Relaxed crystal structures

Na5P3O10 (C2/c), relaxed in r2SCAN:
{"group": "C2/c", "cell": {"a": 9.643, "b": 5.332, "c": 18.493, "beta": 97.06}, "sites": [["Na", "4c", 0.25, 0.25, 0], ["Na", "8f", 0.0772, 0.2692, 0.5654], ["Na", "8f", 0.215, 0.3226, 0.8254], ["P", "4e", 0, 0.1013, 0.25], ["P", "8f", 0.0802, 0.2269, 0.4008], ["O", "8f", 0.0495, 0.2895, 0.0637], ["O", "8f", 0.0417, 0.3027, 0.3137], ["O", "8f", 0.1151, 0.0501, 0.9031], ["O", "8f", 0.1259, 0.0424, 0.7338], ["O", "8f", 0.2023, 0.398, 0.4251]]}

Si5P4 (I-4), relaxed in r2SCAN:
{"group": "I-4", "cell": {"a": 8.232, "c": 5.244}, "sites": [["Si", "2c", 0, 0.5, 0.25], ["Si", "8g", 0.2028, 0.3931, -0.017], ["P", "8g", 0.1872, -0.0974, 0.2493]]}

RaSi7P10 (P1), no spin, relaxed in r2SCAN:
{"group": "P1", "cell": {"a": 6.237, "b": 8.198, "c": 8.235, "alpha": 106.82, "beta": 98.71, "gamma": 105.34}, "sites": [["Ra", "1a", 0, 0, 0], ["P", "1a", 0.1051, 0.3589, 0.8182], ["P", "1a", 0.2113, 0.7253, 0.6447], ["P", "1a", 0.2822, 0.0909, 0.4596], ["P", "1a", 0.3578, 0.4343, 0.2548], ["P", "1a", 0.4539, 0.8438, 0.0863], ["P", "1a", 0.5485, 0.1715, 0.9143], ["P", "1a", 0.6674, 0.5527, 0.7246], ["P", "1a", 0.7582, 0.9059, 0.5563], ["P", "1a", 0.8364, 0.2553, 0.3504], ["P", "1a", 0.9222, 0.6376, 0.1676], ["Si", "1a", 0.4173, 0.2993, 0.7396], ["Si", "1a", 0.4897, 0.643, 0.5237], ["Si", "1a", 0.5721, 0.0111, 0.3644], ["Si", "1a", 0.6687, 0.3837, 0.1737], ["Si", "1a", 0.949, 0.465, 0.6199], ["Si", "1a", 0.0441, 0.8244, 0.4485], ["Si", "1a", 0.2393, 0.5856, 0.0888]]}

V3Si5P (C2), relaxed in r2SCAN:
{"group": "C2", "cell": {"a": 4.509, "b": 7.836, "c": 6.298, "beta": 90.38}, "sites": [["V", "2a", 0, 0, 0], ["V", "4c", 0.2474, 0.7469, 0.3247], ["Si", "2a", 0, 0.3402, 0], ["Si", "4c", 0.2446, 0.4146, 0.3368], ["Si", "4c", 0.2477, 0.5809, 0.6648], ["P", "2a", 0, 0.6566, 0]]}

Ta3Si5P (C2), relaxed in r2SCAN:
{"group": "C2", "cell": {"a": 4.764, "b": 8.263, "c": 6.538, "beta": 90.47}, "sites": [["Ta", "2a", 0, 0, 0], ["Ta", "4c", 0.2477, 0.7452, 0.325], ["Si", "2a", 0, 0.3421, 0], ["Si", "4c", 0.2408, 0.414, 0.3351], ["Si", "4c", 0.2446, 0.5768, 0.662], ["P", "2a", 0, 0.6507, 0]]}

MoB3P5 (P3m1), relaxed in r2SCAN:
{"group": "P3m1", "cell": {"a": 3.25, "c": 12.953}, "sites": [["Mo", "1a", 0, 0, 0], ["P", "1b", "1/3", "2/3", 0.1172], ["B", "1b", "1/3", "2/3", 0.2679], ["P", "1a", 0, 0, 0.3172], ["B", "1a", 0, 0, 0.4692], ["P", "1c", "2/3", "1/3", 0.5189], ["B", "1c", "2/3", "1/3", 0.6712], ["P", "1b", "1/3", "2/3", 0.7201], ["P", "1b", "1/3", "2/3", 0.8875]]}

MoB3P5 (P3m1), no spin, relaxed in r2SCAN:
{"group": "P3m1", "cell": {"a": 3.251, "c": 12.941}, "sites": [["Mo", "1a", 0, 0, 0], ["P", "1b", "1/3", "2/3", 0.1162], ["B", "1b", "1/3", "2/3", 0.2669], ["P", "1a", 0, 0, 0.3156], ["B", "1a", 0, 0, 0.4684], ["P", "1c", "2/3", "1/3", 0.5163], ["P", "1c", "2/3", "1/3", 0.6884], ["B", "1b", "1/3", "2/3", 0.7348], ["P", "1b", "1/3", "2/3", 0.8851]]}

CrB3P5 (P3m1), relaxed in r2SCAN:
{"group": "P3m1", "cell": {"a": 3.208, "c": 12.697}, "sites": [["Cr", "1a", 0, 0, 0], ["P", "1b", "1/3", "2/3", 0.1087], ["B", "1b", "1/3", "2/3", 0.2628], ["P", "1a", 0, 0, 0.3136], ["B", "1a", 0, 0, 0.4686], ["P", "1c", "2/3", "1/3", 0.5198], ["B", "1c", "2/3", "1/3", 0.6751], ["P", "1b", "1/3", "2/3", 0.7256], ["P", "1b", "1/3", "2/3", 0.8976]]}

MoB3P5 (P63mc), no spin, relaxed in r2SCAN:
{"group": "P6_3mc", "cell": {"a": 3.253, "c": 25.887}, "sites": [["Mo", "2b", "1/3", "2/3", 0], ["P", "2a", 0, 0, 0.0585], ["B", "2a", 0, 0, 0.1336], ["P", "2b", "1/3", "2/3", 0.6582], ["B", "2b", "1/3", "2/3", 0.7344], ["P", "2b", "1/3", "2/3", 0.2592], ["B", "2b", "1/3", "2/3", 0.3354], ["P", "2a", 0, 0, 0.3599], ["P", "2a", 0, 0, 0.4437]]}

WB3P5 (P3m1), relaxed in r2SCAN:
{"group": "P3m1", "cell": {"a": 3.256, "c": 12.957}, "sites": [["W", "1a", 0, 0, 0], ["P", "1b", "1/3", "2/3", 0.1171], ["B", "1b", "1/3", "2/3", 0.268], ["P", "1a", 0, 0, 0.3171], ["B", "1a", 0, 0, 0.469], ["P", "1c", "2/3", "1/3", 0.5186], ["B", "1c", "2/3", "1/3", 0.671], ["P", "1b", "1/3", "2/3", 0.7198], ["P", "1b", "1/3", "2/3", 0.8871]]}

WB3P5 (P63mc), no spin, relaxed in r2SCAN:
{"group": "P6_3mc", "cell": {"a": 3.251, "c": 25.952}, "sites": [["W", "2b", "1/3", "2/3", 0], ["P", "2a", 0, 0, 0.0585], ["B", "2a", 0, 0, 0.1338], ["P", "2b", "1/3", "2/3", 0.1584], ["B", "2b", "1/3", "2/3", 0.2342], ["P", "2b", "1/3", "2/3", 0.759], ["B", "2b", "1/3", "2/3", 0.835], ["P", "2a", 0, 0, 0.3593], ["P", "2a", 0, 0, 0.4434]]}

WB3P5 (P63mc), relaxed in r2SCAN:
{"group": "P6_3mc", "cell": {"a": 3.25, "c": 25.959}, "sites": [["W", "2b", "1/3", "2/3", 0], ["P", "2a", 0, 0, 0.0585], ["B", "2a", 0, 0, 0.1338], ["P", "2b", "1/3", "2/3", 0.1584], ["B", "2b", "1/3", "2/3", 0.2342], ["P", "2b", "1/3", "2/3", 0.759], ["B", "2b", "1/3", "2/3", 0.8349], ["P", "2a", 0, 0, 0.3593], ["P", "2a", 0, 0, 0.4434]]}

NiB7P9 (P3m1), relaxed in r2SCAN:
{"group": "P3m1", "cell": {"a": 3.242, "c": 22.822}, "sites": [["Ni", "1a", 0, 0, 0], ["P", "1b", "1/3", "2/3", 0.0518], ["B", "1b", "1/3", "2/3", 0.137], ["P", "1c", "2/3", "1/3", 0.1655], ["B", "1c", "2/3", "1/3", 0.2517], ["P", "1a", 0, 0, 0.2801], ["B", "1a", 0, 0, 0.3662], ["P", "1b", "1/3", "2/3", 0.3946], ["B", "1b", "1/3", "2/3", 0.4808], ["P", "1c", "2/3", "1/3", 0.5092], ["B", "1c", "2/3", "1/3", 0.5953], ["P", "1a", 0, 0, 0.6237], ["B", "1a", 0, 0, 0.7099], ["P", "1b", "1/3", "2/3", 0.7383], ["B", "1b", "1/3", "2/3", 0.8246], ["P", "1c", "2/3", "1/3", 0.8526], ["P", "1c", "2/3", "1/3", 0.9499]]}

Zr5Sb3P (P63/mcm), relaxed in PBEsol:
{"group": "P6_3/mcm", "cell": {"a": 8.447, "c": 5.917}, "sites": [["Zr", "4d", "1/3", "2/3", 0], ["Zr", "6g", 0.2512, 0, 0.25], ["Sb", "6g", 0.6009, 0, 0.25], ["P", "2b", 0, 0, 0]]}

WB3P5 (P63mc), relaxed in r2SCAN:
{"group": "P6_3mc", "cell": {"a": 3.25, "c": 51.956}, "sites": [["W", "2b", "1/3", "2/3", 0], ["P", "2a", 0, 0, 0.0291], ["P", "2a", 0, 0, 0.0708], ["W", "2b", "1/3", "2/3", 0.0992], ["P", "2a", 0, 0, 0.1285], ["B", "2a", 0, 0, 0.1662], ["P", "2b", "1/3", "2/3", 0.1785], ["B", "2b", "1/3", "2/3", 0.2164], ["P", "2b", "1/3", "2/3", 0.7288], ["B", "2b", "1/3", "2/3", 0.7666], ["P", "2a", 0, 0, 0.279], ["B", "2a", 0, 0, 0.3169], ["P", "2b", "1/3", "2/3", 0.3293], ["B", "2b", "1/3", "2/3", 0.3672], ["P", "2b", "1/3", "2/3", 0.8795], ["B", "2b", "1/3", "2/3", 0.9174], ["P", "2a", 0, 0, 0.4295], ["P", "2a", 0, 0, 0.4717]]}

WB3P5 (R3m), relaxed in r2SCAN:
{"group": "R3m", "cell": {"a": 3.245, "c": 39.048}, "sites": [["W", "3a", 0, 0, 0], ["P", "3a", 0, 0, 0.7056], ["B", "3a", 0, 0, 0.7556], ["P", "3a", 0, 0, 0.1055], ["B", "3a", 0, 0, 0.1565], ["P", "3a", 0, 0, 0.8398], ["B", "3a", 0, 0, 0.8902], ["P", "3a", 0, 0, 0.5731], ["P", "3a", 0, 0, 0.629]]}
